Relaxed structures from a DFT study of interstitial O in a stack of amorphous Al2O3 between TaN(001) electrodes with 4.8 more O per nm²

They can include metastable forms and reference structures, such as a clean host or a free molecule. Learned potentials proposed many of the starting structures, and made any amorphous part.

A periodic cell (Al74N65O124Ta65), relaxed in r2SCAN:
328
Lattice="11.2093 0 0 0 11.2093 0 0.498 0.6534 28.3626" pbc="T T T"
N 8.321 6.176 0.026
N 0.662 0.192 0.096
Ta 2.87 0.585 0.071
N 9.193 1.983 0.133
N 2.358 2.785 0.137
N 6.659 3.678 0.094
N 10.843 4.568 0.102
N 3.924 5.376 0.1
Ta 7.705 8.381 0.086
N 9.893 8.787 0.06
N 3.105 9.63 0.085
Ta 5.253 10.197 0.093
N 7.49 10.61 0.067
Ta 0.906 9.165 0.161
Ta 9.688 11.051 0.165
N 5.975 5.853 2.014
Ta 4.922 0.914 2.129
N 0.28 2.39 2.094
N 4.566 3.12 2.063
N 1.761 5.037 2.147
Ta 1.262 7.252 2.114
Ta 5.809 7.974 2.133
Ta 0.387 0.268 2.234
N 2.674 0.646 2.211
N 7.07 1.52 2.206
Ta 8.147 6.252 2.235
N 3.521 7.452 2.201
Ta 10.149 8.819 2.185
Ta 3.016 9.561 2.247
Ta 7.247 10.448 2.19
Ta 9.294 1.888 2.312
Ta 2.417 2.883 2.323
Ta 6.562 3.799 2.288
N 8.735 4.078 2.27
Ta 10.914 4.407 2.305
Ta 3.909 5.241 2.297
N 10.391 6.631 2.267
N 9.43 10.893 2.342
N 7.996 8.403 2.383
N 5.121 9.971 2.428
N 0.95 9.404 2.457
Ta 2.692 0.741 4.303
Ta 11.206 2.279 4.323
Ta 4.277 3.203 4.301
Ta 6.221 5.745 4.259
N 1.423 6.962 4.303
N 4.821 1.032 4.448
N 6.455 3.503 4.431
N 10.805 4.493 4.429
Ta 1.888 4.833 4.364
N 8.368 6.369 4.441
N 5.599 7.865 4.358
N 9.987 8.851 4.45
N 3.173 9.834 4.425
N 7.536 10.49 4.362
N 0.625 0.107 4.513
Ta 6.977 1.334 4.49
N 9.008 2.056 4.477
N 4.017 5.447 4.483
Ta 3.445 7.619 4.511
Ta 7.699 8.398 4.546
Ta 9.664 11.085 4.473
N 2.109 2.739 4.597
Ta 8.559 4.213 4.582
Ta 10.516 6.711 4.608
Ta 1.057 9.148 4.642
Ta 5.341 10.063 4.646
N 4.52 3.133 6.488
N 7.08 1.563 6.587
Ta 9.302 1.74 6.636
N 0.13 2.462 6.59
Ta 6.665 3.777 6.566
Ta 10.866 4.616 6.582
N 1.759 5.017 6.588
N 6.026 5.828 6.583
Ta 8.18 6.088 6.637
Ta 1.231 7.136 6.574
Ta 5.674 7.984 6.621
Ta 10.122 8.736 6.635
Ta 2.982 9.568 6.585
Ta 7.216 10.54 6.575
N 9.402 10.774 6.608
Ta 0.365 0.256 6.714
N 2.642 0.597 6.666
N 8.828 3.929 6.727
Ta 3.906 5.14 6.664
N 3.478 7.404 6.699
N 7.869 8.354 6.744
Ta 4.885 1.071 6.803
Ta 2.286 2.837 6.792
N 10.283 6.642 6.872
N 0.914 9.339 6.866
N 5.061 10.087 6.883
N 10.854 4.493 8.747
N 7.368 10.52 8.744
Ta 6.844 1.42 8.753
N 9.117 1.887 8.755
Ta 4.356 3.161 8.773
N 6.506 3.609 8.786
Ta 1.802 4.731 8.811
N 4.053 5.321 8.797
N 1.358 7.003 8.764
N 9.96 8.791 8.825
N 3.045 9.595 8.787
Ta 9.691 11.022 8.753
Ta 11.34 2.348 8.947
Ta 8.627 4.047 8.903
N 8.181 6.215 8.867
Ta 3.543 7.489 8.937
N 5.678 7.763 8.917
N 0.523 11.336 8.931
Ta 2.51 0.662 8.952
N 4.715 0.917 8.989
N 2.239 2.7 9.03
Ta 7.716 8.404 9.04
Ta 5.254 9.933 9.003
Ta 10.477 6.689 9.101
Ta 0.917 9.093 9.143
Ta 6.15 5.591 9.393
O 3.412 7.23 10.735
O 6.632 1.324 10.765
O 11.247 2.283 10.822
O 4.261 2.945 10.842
O 8.853 3.96 10.753
O 2.823 0.622 10.872
O 1.799 4.806 10.917
O 10.609 6.39 10.937
O 7.957 8.71 10.867
O 0.897 9.168 10.934
O 5.029 10.212 10.93
O 9.679 11.096 10.866
Al 4.726 1.098 10.99
O 6.154 5.289 11.17
Al 2.927 3.675 11.799
Al 8.876 9.844 11.847
Al 10.63 1.037 11.863
Al 0.687 5.787 11.966
Al 7.665 1.56 12.173
Al 9.598 3.837 12.319
Al 3.321 6.779 12.422
Al 4.321 9.664 12.468
O 9.341 2.083 12.595
Al 2.473 0.681 12.726
O 1.564 7.169 12.713
Al 0.959 9.071 12.728
O 4.492 0.884 12.76
O 2.228 2.482 12.838
Al 6.662 4.755 12.849
O 10.185 9.122 12.774
O 2.63 9.932 12.783
O 7.866 11.063 12.777
O 6.591 2.831 12.87
O 3.506 5.044 12.876
O 4.582 7.906 12.868
O 0.58 11.442 12.941
O 11.179 4.454 12.997
O 8.44 4.773 13.236
O 6.937 6.778 13.248
Al 5.443 1.915 13.887
Al 6.066 8.216 13.874
O 5.193 9.909 14.048
Al 8.422 6.331 14.058
O 5.712 4.763 14.362
O 10.015 6.975 14.439
O 7.855 8.942 14.362
Al 0.594 3.611 14.504
Al 9.95 8.881 14.535
Al 3.93 4.498 14.588
O 0.612 9.206 14.628
Al 7.839 10.842 14.561
O 2.602 0.37 14.738
O 4.207 2.683 14.841
Al 0.499 11.393 14.815
O 6.634 1.035 14.893
O 9.685 10.944 14.924
O 0.72 1.967 15.001
O 2.2 4.09 15.178
Al 3.851 10.354 15.202
Al 2.562 2.124 15.457
Al 5.986 5.953 15.636
O 3.942 6.111 15.566
O 5.82 7.835 15.63
O 10.533 4.17 15.69
O 7.785 6.211 15.672
Al 10.694 5.945 15.772
O 1.176 6.474 15.799
O 3.119 8.83 15.777
Al 1.437 8.268 15.94
Al 7.617 8.564 16.214
O 9.526 8.876 16.333
O 7.411 10.379 16.343
Al 6.299 0.519 16.567
O 0.414 11.095 16.606
O 4.673 11.078 16.636
Al 2.516 5.377 16.68
Al 4.218 7.694 16.666
Al 9.854 11.003 16.799
Al 9.673 3.332 17.148
O 9.417 1.559 17.215
O 2.522 1.835 17.218
O 8.004 3.95 17.211
O 9.834 6.264 17.246
O 3.94 4.245 17.274
O 6.001 5.748 17.347
O 0.656 8.36 17.53
Al 7.951 5.822 17.578
O 7.643 7.708 17.745
Al 10.13 7.922 17.719
O 1.514 4.311 17.757
O 2.97 6.935 17.793
Al 1.492 0.481 17.939
O 6.817 1.45 17.932
O 4.951 8.766 17.979
O 2.509 10.316 18.307
Al 4.204 10.379 18.28
Al 2.941 3.25 18.382
Al 7.023 3.186 18.508
O 9.289 10.613 18.451
Al 4.822 5.202 18.615
Al 8.462 0.988 18.733
O 10.19 3.952 18.754
Al 1.714 7.748 18.862
Al 6.314 8.023 18.87
Al 0.497 4.726 19.065
O 0.543 1.217 19.189
O 8.02 5.421 19.363
O 0.634 6.41 19.445
O 9.811 8.123 19.377
O 5.833 3.982 19.453
O 3.381 4.666 19.619
O 5.573 6.652 19.611
O 8.197 2.521 19.698
O 4.955 11.153 19.668
O 7.159 9.257 19.761
O 3.039 2.047 19.868
Al 8.927 9.589 19.937
Al 9.092 4.183 20.282
Al 1.302 2.099 20.438
O 1.009 3.886 20.548
O 1.401 8.453 20.458
O 8.102 11.353 20.477
Al 6.613 5.606 20.655
Al 10.888 7.48 20.672
Al 6.338 10.563 20.687
Al 4.277 1.23 21.007
Al 3.679 4.412 21.303
O 10.117 5.639 21.259
O 9.815 2.867 21.422
Al 8.604 1.58 21.467
O 9.791 9.122 21.486
O 7.703 4.508 21.587
O 4.99 5.519 21.744
O 5.872 0.7 21.791
O 7.569 6.968 21.788
Al 0.701 5.042 21.935
O 5.782 9.276 21.873
O 1.141 1.565 22.101
O 4.186 2.857 22.06
O 3.423 11.208 22.075
Al 1.726 8.399 22.238
O 0.559 6.997 22.325
O 2.468 5.216 22.442
O 9.857 0.632 22.49
Al 8.895 6.066 22.542
O 3.477 8.241 22.517
O 0.965 9.999 22.595
Al 10.396 10.202 22.684
Al 10.775 2.231 22.799
Al 6.751 8.11 22.81
O 7.574 2.138 22.861
Al 4.196 6.616 22.889
Al 4.369 9.839 22.861
Al 1.906 11.424 22.957
Al 7.47 3.838 23.172
O 11.41 3.866 23.162
Al 6.469 0.857 23.477
Al 4.517 3.125 23.8
O 8.803 4.796 23.814
O 5.693 7.11 23.792
O 9.646 7.21 23.816
O 5.961 4.21 24.001
O 7.709 8.921 24.021
O 5.613 10.463 24.062
Al 11.357 7.091 24.242
O 1.584 8.055 24.311
O 5.113 1.613 24.411
O 3.807 5.808 24.442
O 3.245 10.313 24.432
O 9.966 2.444 24.483
O 2.864 3.27 24.535
O 10.309 9.815 24.454
O 1.162 0.769 24.563
Al 10.332 4.234 24.625
Al 2.257 4.988 24.59
O 7.771 11.531 24.668
O 0.513 5.492 24.791
Al 5.499 5.673 25.018
Al 9.153 8.496 24.99
Al 6.986 10.037 25.261
Al 4.498 11.389 25.307
Al 8.937 1.391 25.414
Al 2.5 9.018 25.395
Al 2.039 2.034 25.477
Al 11.339 10.812 25.502
O 10.591 7.654 26.142
O 4.99 4.249 26.339
O 9.59 4.595 26.304
O 6.504 6.385 26.319
O 3.292 1.13 26.37
O 0.857 2.884 26.431
O 2.332 5.351 26.419
O 3.759 8.278 26.375
O 8.172 9.154 26.393
O 1.323 9.892 26.42
O 10.138 11.699 26.437
O 7.826 2.262 26.466
O 5.725 10.727 26.454
Ta 10.872 7.452 27.958
Ta 4.942 3.925 28.093
Ta 9.318 4.71 28.061
Ta 6.668 6.486 28.144
N 5.422 1.818 28.244
Ta 2.267 5.572 28.171
Ta 4.036 8.173 28.204
Ta 7.476 2.121 28.262
Ta 0.591 2.936 28.279
N 1.789 7.647 28.323
N 6.056 8.622 28.335

A periodic cell (Al74N65O123Ta65), relaxed in r2SCAN:
327
Lattice="11.2093 0 0 0 11.2093 0 0.498 0.6534 28.3626" pbc="T T T"
N 8.271 6.133 0.025
N 5.53 7.937 0.045
N 0.645 0.164 0.098
Ta 2.852 0.563 0.115
N 9.165 1.947 0.14
N 2.334 2.772 0.111
N 6.634 3.671 0.102
N 10.807 4.522 0.086
N 3.87 5.366 0.082
Ta 7.722 8.347 0.103
Ta 0.946 9.15 0.118
N 3.102 9.635 0.101
Ta 5.271 10.152 0.127
N 7.47 10.596 0.131
Ta 9.672 10.966 0.209
N 4.542 3.127 2.041
N 5.938 5.83 2.017
Ta 1.278 7.221 2.025
Ta 4.887 0.921 2.139
N 0.287 2.354 2.106
N 1.701 5.034 2.105
Ta 0.349 0.241 2.216
N 2.645 0.659 2.239
N 7.051 1.543 2.217
Ta 8.128 6.253 2.23
N 3.52 7.472 2.24
Ta 5.801 7.946 2.173
Ta 10.079 8.854 2.162
Ta 9.291 1.93 2.321
Ta 2.391 2.912 2.307
Ta 6.537 3.806 2.293
N 8.698 4.087 2.271
Ta 10.876 4.379 2.288
Ta 3.85 5.258 2.278
N 10.357 6.631 2.261
Ta 2.988 9.574 2.281
Ta 7.216 10.494 2.262
N 7.975 8.435 2.377
N 0.905 9.374 2.431
N 5.089 9.948 2.414
N 9.405 10.948 2.406
Ta 2.666 0.763 4.32
Ta 11.188 2.313 4.322
Ta 4.263 3.245 4.265
Ta 1.849 4.873 4.344
Ta 6.185 5.766 4.272
N 1.357 6.997 4.273
N 6.436 3.518 4.443
N 10.773 4.519 4.421
N 5.571 7.896 4.43
N 9.984 8.863 4.44
N 3.175 9.851 4.436
N 7.584 10.504 4.402
N 0.616 0.134 4.492
N 4.779 1.065 4.466
Ta 6.915 1.332 4.465
N 8.972 2.053 4.469
N 3.988 5.467 4.476
N 8.329 6.383 4.463
Ta 3.393 7.63 4.503
Ta 7.676 8.414 4.513
Ta 9.671 11.115 4.543
N 2.105 2.778 4.593
Ta 8.533 4.226 4.582
Ta 10.475 6.717 4.637
Ta 1.043 9.162 4.622
Ta 5.353 10.11 4.589
N 4.473 3.192 6.475
N 7.031 1.546 6.58
Ta 9.271 1.76 6.633
N 11.309 2.497 6.574
Ta 6.632 3.794 6.587
Ta 10.843 4.638 6.596
N 1.744 5.035 6.574
N 5.997 5.864 6.577
Ta 1.188 7.15 6.591
Ta 10.1 8.747 6.623
Ta 2.968 9.584 6.579
Ta 7.186 10.516 6.558
Ta 0.346 0.287 6.716
N 2.598 0.625 6.669
N 8.805 3.933 6.713
Ta 3.885 5.186 6.662
Ta 8.146 6.084 6.657
N 3.434 7.421 6.695
Ta 5.619 8.039 6.699
N 7.849 8.352 6.727
N 9.377 10.788 6.653
Ta 4.819 1.151 6.83
Ta 2.256 2.855 6.801
N 5.02 10.19 6.797
N 10.235 6.663 6.874
N 0.892 9.371 6.854
N 7.319 10.555 8.726
Ta 6.799 1.46 8.754
N 9.082 1.897 8.752
Ta 4.321 3.181 8.784
N 6.45 3.627 8.815
N 10.81 4.52 8.756
Ta 1.762 4.778 8.798
N 4.03 5.356 8.787
N 1.332 7.032 8.769
N 9.936 8.826 8.816
N 2.997 9.643 8.78
Ta 9.666 11.05 8.757
Ta 11.312 2.384 8.926
Ta 8.571 4.063 8.874
N 8.143 6.242 8.877
Ta 3.555 7.54 8.917
Ta 5.187 9.946 8.942
N 0.488 11.361 8.934
Ta 2.467 0.715 8.958
N 4.666 0.94 9.008
N 2.204 2.756 9.047
N 5.67 7.774 8.986
Ta 7.671 8.442 9.018
Ta 10.439 6.722 9.075
Ta 0.882 9.117 9.137
Ta 6.134 5.623 9.396
O 3.383 7.315 10.74
O 6.602 1.335 10.773
O 11.221 2.345 10.825
O 8.75 3.924 10.753
O 7.958 8.77 10.845
O 2.747 0.691 10.908
O 4.215 2.963 10.87
O 1.782 4.868 10.903
O 10.548 6.435 10.93
O 0.856 9.21 10.936
O 4.967 10.261 10.93
O 9.674 11.15 10.874
Al 4.685 1.078 10.989
O 6.146 5.329 11.186
Al 2.877 3.716 11.779
Al 8.877 9.879 11.826
Al 10.637 1.085 11.86
Al 0.655 5.858 11.913
Al 7.7 1.584 12.119
Al 9.607 3.878 12.26
Al 3.287 6.807 12.391
Al 4.268 9.621 12.424
O 9.356 2.127 12.622
O 1.53 7.213 12.716
Al 0.934 9.11 12.721
Al 2.447 0.729 12.759
O 4.422 0.971 12.772
Al 6.706 4.675 12.769
O 10.165 9.194 12.815
O 2.601 9.965 12.81
O 7.9 11.106 12.777
O 2.103 2.61 12.924
O 6.623 2.829 12.876
O 11.181 4.514 12.938
O 3.466 5.077 12.859
O 4.535 7.897 12.935
O 0.569 0.312 12.993
O 8.451 4.857 13.178
O 7.047 7.044 13.212
Al 5.45 1.919 13.867
Al 6.044 8.297 13.9
Al 8.444 6.416 14.003
O 5.183 9.942 13.994
Al 0.749 3.562 14.301
O 5.744 4.882 14.252
Al 3.973 4.553 14.519
O 10.029 7.08 14.457
O 7.89 9.121 14.546
Al 9.945 8.974 14.58
Al 7.919 10.974 14.558
O 0.604 9.265 14.654
O 2.666 0.427 14.776
O 4.262 2.754 14.839
O 6.639 1.015 14.857
Al 0.419 11.463 14.88
O 9.724 11.037 14.966
O 0.764 2.003 15.078
O 2.261 4.122 15.179
Al 3.899 10.393 15.186
Al 2.615 2.161 15.487
O 10.635 4.218 15.559
Al 6.042 5.999 15.591
O 4 6.104 15.601
O 7.82 6.226 15.615
Al 10.775 5.975 15.669
O 5.824 7.867 15.663
O 1.255 6.517 15.793
O 3.152 8.863 15.79
Al 1.479 8.313 15.886
Al 7.679 8.778 16.326
O 9.594 9.008 16.476
Al 6.328 0.699 16.593
Al 2.547 5.33 16.644
O 7.647 10.649 16.564
O 4.786 11.028 16.616
Al 4.245 7.735 16.652
O 0.364 11.121 16.686
Al 9.712 11.011 16.905
Al 9.734 3.436 16.957
O 8.122 4.065 17.068
O 9.637 1.688 17.244
O 9.925 6.323 17.17
O 2.534 1.866 17.251
O 6.089 5.474 17.277
O 3.955 4.246 17.352
Al 8.083 5.905 17.472
O 0.844 8.374 17.538
O 6.291 2.043 17.579
O 7.583 7.696 17.686
Al 10.334 7.935 17.72
Al 6.535 3.704 17.834
O 1.53 4.315 17.769
Al 1.541 0.492 17.899
O 3.15 6.826 17.88
O 4.959 8.779 17.998
Al 4.296 10.431 18.282
Al 2.964 3.246 18.427
O 2.598 10.431 18.358
O 10.192 3.879 18.677
Al 4.652 5.356 18.679
O 9.581 10.905 18.762
Al 1.841 7.658 18.872
Al 6.344 8.073 18.881
Al 9.995 1.455 18.992
Al 0.486 4.715 19.062
O 0.555 1.299 19.232
O 8.069 5.489 19.271
O 0.584 6.431 19.34
O 9.873 8.23 19.323
O 5.827 4.138 19.398
O 5.586 6.69 19.57
O 3.304 4.652 19.708
O 7.249 9.316 19.659
O 5.096 11.16 19.674
O 3.084 2.001 19.875
Al 9.002 9.678 20.015
Al 9.011 4.246 20.172
O 9.212 2.305 20.367
O 1.566 8.41 20.448
O 0.932 3.792 20.527
Al 6.588 5.474 20.521
Al 1.444 2.086 20.559
Al 11.032 7.644 20.599
Al 6.446 10.511 20.756
Al 4.369 1.164 21.005
O 8.175 10.974 21.078
O 10.059 5.319 21.266
O 7.596 4.238 21.373
Al 3.658 4.36 21.385
O 9.994 9.026 21.485
Al 8.71 1.275 21.718
O 4.967 5.505 21.709
O 5.919 0.668 21.842
O 7.682 6.84 21.813
O 5.87 9.147 21.857
Al 0.598 4.91 21.974
O 3.529 11.059 21.988
O 4.228 2.793 22.07
O 0.57 6.828 22.083
O 1.375 1.431 22.169
Al 1.745 8.183 22.327
O 10.149 0.602 22.549
O 2.352 4.936 22.531
Al 9.082 6.107 22.587
O 3.523 8.145 22.594
O 1.07 9.848 22.668
Al 6.877 8.013 22.827
Al 4.455 9.729 22.811
Al 10.514 10.07 22.752
Al 4.372 6.604 22.939
O 7.713 2.064 22.952
O 11.141 3.562 22.976
Al 7.44 3.792 23.041
Al 2.102 11.221 23.015
Al 11.183 1.854 23.315
Al 6.501 0.785 23.522
O 8.768 4.738 23.697
Al 4.535 3.038 23.832
O 5.828 7.018 23.824
O 9.794 7.162 23.878
O 5.98 4.121 23.964
O 7.794 8.833 24.055
O 5.604 10.342 24.08
O 1.574 7.836 24.332
O 5.129 1.518 24.426
O 3.873 5.711 24.383
O 3.172 10.314 24.367
O 1.066 0.812 24.537
Al 2.296 4.916 24.506
O 10.327 9.781 24.499
O 9.977 2.31 24.639
O 2.875 3.177 24.551
Al 10.222 4.09 24.561
O 0.477 5.249 24.588
O 7.78 11.432 24.687
Al 11.33 6.943 24.764
Al 5.543 5.553 25.073
Al 9.218 8.42 25.102
Al 6.991 9.931 25.288
Al 4.506 11.3 25.339
Al 2.485 8.937 25.359
Al 8.864 1.314 25.53
Al 2.073 1.998 25.571
Al 11.298 10.781 25.575
O 9.541 4.565 26.228
O 10.559 7.576 26.244
O 4.998 4.198 26.332
O 2.266 5.365 26.319
O 6.512 6.351 26.335
O 3.791 8.33 26.331
O 3.293 1.03 26.37
O 8.174 9.114 26.43
O 1.347 9.874 26.368
O 7.74 2.22 26.491
O 0.856 2.838 26.451
O 5.745 10.664 26.47
O 10.092 11.637 26.485
Ta 9.302 4.652 28.001
Ta 4.913 3.898 28.115
Ta 2.248 5.539 28.1
N 5.385 1.777 28.249
Ta 6.688 6.524 28.162
N 1.761 7.623 28.157
Ta 3.853 8.16 28.227
Ta 7.42 2.128 28.313
Ta 0.556 2.984 28.306
Ta 10.861 7.483 28.317
N 10.401 9.508 28.349

A periodic cell (Al74N65O124Ta65), relaxed in HSE06:
328
Lattice="11.2093 0 0 0 11.2093 0 0.498 0.6534 28.3626" pbc="T T T"
N 5.564 7.97 0.008
N 0.636 0.178 0.111
Ta 2.828 0.615 0.094
N 2.349 2.764 0.145
N 6.645 3.661 0.118
N 10.823 4.544 0.082
N 3.905 5.36 0.109
N 8.265 6.189 0.108
Ta 7.683 8.373 0.096
Ta 0.912 9.147 0.146
Ta 5.239 10.202 0.106
N 9.175 1.953 0.158
N 3.093 9.654 0.161
N 7.417 10.565 0.189
Ta 9.675 10.977 0.202
N 5.941 5.845 2.041
N 0.272 2.368 2.125
N 4.564 3.167 2.127
N 1.7 5.038 2.101
Ta 1.263 7.258 2.091
Ta 0.347 0.259 2.21
Ta 4.889 0.925 2.151
N 7.051 1.544 2.225
N 10.374 6.652 2.203
N 3.522 7.434 2.169
Ta 5.79 7.95 2.17
Ta 10.089 8.873 2.152
N 2.655 0.643 2.253
Ta 9.291 1.883 2.32
Ta 2.407 2.906 2.331
Ta 6.575 3.824 2.291
N 8.74 4.062 2.289
Ta 10.918 4.391 2.3
Ta 3.815 5.251 2.273
Ta 8.13 6.186 2.31
Ta 2.966 9.513 2.323
N 5.103 9.967 2.332
N 7.974 8.391 2.366
N 0.891 9.4 2.44
Ta 7.258 10.504 2.356
N 9.418 10.928 2.419
Ta 11.179 2.298 4.325
Ta 1.897 4.879 4.276
Ta 6.213 5.768 4.257
N 1.377 6.99 4.294
Ta 2.754 0.781 4.357
Ta 6.98 1.347 4.448
Ta 4.283 3.155 4.373
N 6.476 3.537 4.428
Ta 3.421 7.603 4.415
N 5.59 7.892 4.444
N 10.01 8.864 4.43
N 3.219 9.831 4.434
N 0.667 0.162 4.454
N 4.869 1.024 4.457
N 9.005 2.036 4.463
N 2.077 2.781 4.53
N 10.823 4.524 4.458
N 4.026 5.403 4.47
N 8.378 6.364 4.466
Ta 7.7 8.399 4.512
Ta 5.413 10.092 4.481
N 7.632 10.508 4.461
Ta 8.579 4.205 4.604
Ta 1.062 9.195 4.612
Ta 9.712 11.09 4.566
Ta 10.504 6.734 4.651
N 1.855 5.107 6.487
Ta 2.937 9.588 6.536
N 2.658 0.627 6.639
N 7.094 1.574 6.582
Ta 9.277 1.744 6.61
N 0.135 2.393 6.62
N 4.486 3.081 6.555
Ta 6.67 3.779 6.58
N 6.032 5.83 6.584
Ta 8.172 6.077 6.633
Ta 1.236 7.177 6.565
N 3.491 7.459 6.632
Ta 10.109 8.655 6.62
Ta 7.246 10.555 6.574
Ta 0.378 0.223 6.651
Ta 2.239 2.936 6.684
N 8.873 3.955 6.707
Ta 11.059 4.519 6.662
Ta 3.925 5.154 6.686
Ta 5.693 7.997 6.744
N 7.894 8.357 6.719
N 5.08 10.075 6.689
N 9.445 10.752 6.655
Ta 4.949 1.002 6.774
N 10.319 6.524 6.843
N 0.884 9.343 6.862
Ta 6.821 1.436 8.749
N 9.123 1.882 8.746
Ta 1.8 4.781 8.732
N 1.401 7.02 8.737
N 3.037 9.612 8.723
N 7.366 10.52 8.71
Ta 9.706 11.055 8.742
N 2.267 2.685 8.838
Ta 4.493 3.192 8.779
N 6.577 3.629 8.812
N 10.845 4.441 8.768
N 4.073 5.34 8.809
N 8.174 6.187 8.838
N 9.984 8.79 8.796
Ta 2.519 0.641 8.932
N 4.707 0.914 8.933
Ta 8.67 4.038 8.867
Ta 3.618 7.507 8.907
Ta 5.234 9.9 8.891
N 0.527 11.35 8.867
Ta 11.324 2.33 8.973
Ta 10.499 6.672 9.027
N 5.729 7.743 9.036
Ta 7.741 8.39 8.998
Ta 0.914 9.06 9.122
Ta 6.116 5.635 9.392
O 6.626 1.325 10.75
O 8.858 3.971 10.723
O 3.398 7.291 10.706
O 2.781 0.637 10.816
O 11.294 2.246 10.806
O 4.239 2.929 10.769
O 7.997 8.739 10.818
O 9.708 11.111 10.838
Al 4.73 1.016 10.95
O 1.814 4.801 10.864
O 10.619 6.388 10.867
O 0.879 9.183 10.905
O 4.987 10.242 10.877
O 6.158 5.32 11.161
Al 2.926 3.685 11.758
Al 8.892 9.86 11.814
Al 10.623 1.044 11.877
Al 0.696 5.794 11.886
Al 7.66 1.589 12.155
Al 9.58 3.892 12.298
Al 3.303 6.786 12.375
Al 4.291 9.626 12.399
O 9.341 2.127 12.556
Al 2.473 0.7 12.745
O 4.459 0.93 12.714
O 1.548 7.172 12.668
Al 0.941 9.092 12.713
O 2.613 9.956 12.748
O 7.91 11.095 12.743
O 2.212 2.505 12.802
O 6.591 2.865 12.847
Al 6.664 4.791 12.838
O 3.503 5.053 12.835
O 10.179 9.161 12.782
O 11.181 4.478 12.935
O 4.56 7.893 12.861
O 0.569 11.472 12.959
O 8.436 4.84 13.209
O 6.955 6.869 13.25
Al 5.424 1.935 13.843
Al 6.035 8.259 13.884
O 5.163 9.919 13.97
Al 8.409 6.382 14.076
O 5.711 4.823 14.332
Al 0.629 3.654 14.437
O 7.841 9.041 14.435
O 9.985 7.066 14.468
Al 7.87 10.911 14.534
Al 3.935 4.54 14.56
Al 9.952 8.962 14.559
O 0.611 9.227 14.623
O 2.633 0.405 14.727
O 6.607 1.003 14.804
O 4.203 2.727 14.793
Al 0.411 11.457 14.84
O 9.7 10.993 14.898
O 0.732 2.016 14.97
O 2.211 4.127 15.158
Al 3.858 10.352 15.167
Al 2.57 2.16 15.43
O 10.551 4.262 15.59
Al 5.987 5.996 15.632
O 3.957 6.137 15.554
O 5.829 7.903 15.642
Al 10.72 6.021 15.737
O 7.777 6.193 15.672
O 1.201 6.51 15.769
O 3.136 8.837 15.774
Al 1.461 8.293 15.914
Al 7.616 8.7 16.263
O 9.537 8.991 16.399
O 7.582 10.579 16.429
Al 6.275 0.621 16.533
O 4.726 10.985 16.586
O 0.333 11.146 16.626
Al 2.539 5.404 16.679
Al 4.241 7.708 16.691
Al 9.694 11.035 16.845
Al 9.656 3.479 16.988
O 9.597 1.714 17.095
O 2.465 1.902 17.197
O 8.016 4.031 17.192
O 9.864 6.292 17.229
O 3.938 4.284 17.278
O 5.965 5.857 17.351
O 0.698 8.386 17.505
Al 7.941 5.859 17.586
O 6.255 1.82 17.667
O 7.65 7.745 17.725
Al 10.174 7.949 17.716
O 1.521 4.378 17.78
O 2.977 6.936 17.795
Al 1.466 0.544 17.882
O 4.932 8.766 18.021
Al 4.228 10.416 18.27
O 2.524 10.46 18.304
Al 7.053 3.092 18.443
Al 2.952 3.281 18.376
Al 4.867 5.194 18.622
O 10.236 3.791 18.709
O 9.491 10.956 18.677
Al 1.719 7.72 18.835
Al 9.799 1.561 18.896
Al 6.325 8.032 18.884
Al 0.455 4.76 19.062
O 0.407 1.361 19.158
O 9.839 8.31 19.332
O 5.973 4.059 19.429
O 8.129 5.461 19.371
O 0.528 6.466 19.387
O 8.31 2.413 19.543
O 3.443 4.605 19.641
O 5.629 6.652 19.655
O 7.178 9.31 19.694
O 4.963 11.132 19.706
O 2.967 1.99 19.838
Al 8.93 9.746 19.983
Al 9.046 4.098 20.303
O 1.481 8.473 20.421
Al 1.304 2.148 20.479
O 1.015 3.915 20.534
Al 6.66 5.504 20.592
Al 10.943 7.682 20.622
Al 6.367 10.536 20.742
Al 4.248 1.158 20.997
O 8.098 11.094 20.958
O 9.887 2.571 21.306
Al 3.656 4.395 21.344
O 10.08 5.394 21.307
O 7.638 4.302 21.505
O 9.893 9.058 21.5
Al 8.639 1.362 21.666
O 5.809 0.667 21.845
O 4.972 5.484 21.764
Al 0.634 5.044 21.95
O 7.643 6.86 21.869
O 5.811 9.197 21.897
O 1.171 1.476 22.085
O 4.139 2.809 22.05
O 0.541 6.937 22.145
O 3.407 11.123 22.061
Al 1.725 8.281 22.252
O 2.418 5.135 22.512
Al 9.036 6.085 22.602
O 3.475 8.18 22.575
O 9.952 0.525 22.689
O 0.997 9.883 22.679
Al 10.828 2.124 22.843
Al 6.795 8.033 22.833
Al 4.382 9.784 22.843
Al 10.432 10.071 22.783
O 7.602 2.071 22.949
Al 4.253 6.586 22.928
Al 1.923 11.333 22.987
Al 7.45 3.8 23.137
O 11.364 3.785 23.131
Al 6.44 0.801 23.506
Al 4.499 3.067 23.787
O 8.784 4.758 23.783
O 5.734 7.049 23.829
O 9.736 7.171 23.921
O 5.952 4.139 24.008
O 7.724 8.842 24.083
O 5.588 10.391 24.095
O 5.078 1.556 24.425
O 1.579 7.896 24.385
O 3.21 10.286 24.43
O 9.947 2.402 24.508
Al 2.263 4.954 24.525
O 3.833 5.756 24.455
O 1.148 0.751 24.569
O 2.863 3.228 24.551
Al 10.301 4.167 24.601
O 10.326 9.734 24.55
Al 11.32 7.041 24.709
O 7.735 11.472 24.711
O 0.497 5.371 24.796
Al 5.515 5.605 25.037
Al 9.157 8.447 25.083
Al 6.956 9.979 25.276
Al 4.467 11.339 25.322
Al 8.912 1.345 25.429
Al 2.487 8.969 25.388
Al 2.03 2.006 25.496
Al 11.331 10.804 25.542
O 9.557 4.561 26.301
O 10.561 7.591 26.285
O 3.274 1.097 26.405
O 5.011 4.212 26.379
O 2.319 5.336 26.407
O 6.489 6.348 26.357
O 3.768 8.316 26.407
O 1.336 9.872 26.421
O 7.811 2.185 26.523
O 0.857 2.841 26.468
O 8.136 9.131 26.452
O 5.697 10.695 26.486
O 10.114 11.679 26.458
Ta 4.955 3.892 28.121
Ta 9.34 4.657 28.055
Ta 2.237 5.528 28.154
Ta 6.639 6.482 28.169
Ta 10.872 7.523 28.22
Ta 4.017 8.169 28.232
N 5.39 1.79 28.257
Ta 7.441 2.122 28.307
Ta 0.574 2.983 28.297
N 1.805 7.619 28.304
N 10.373 9.507 28.354
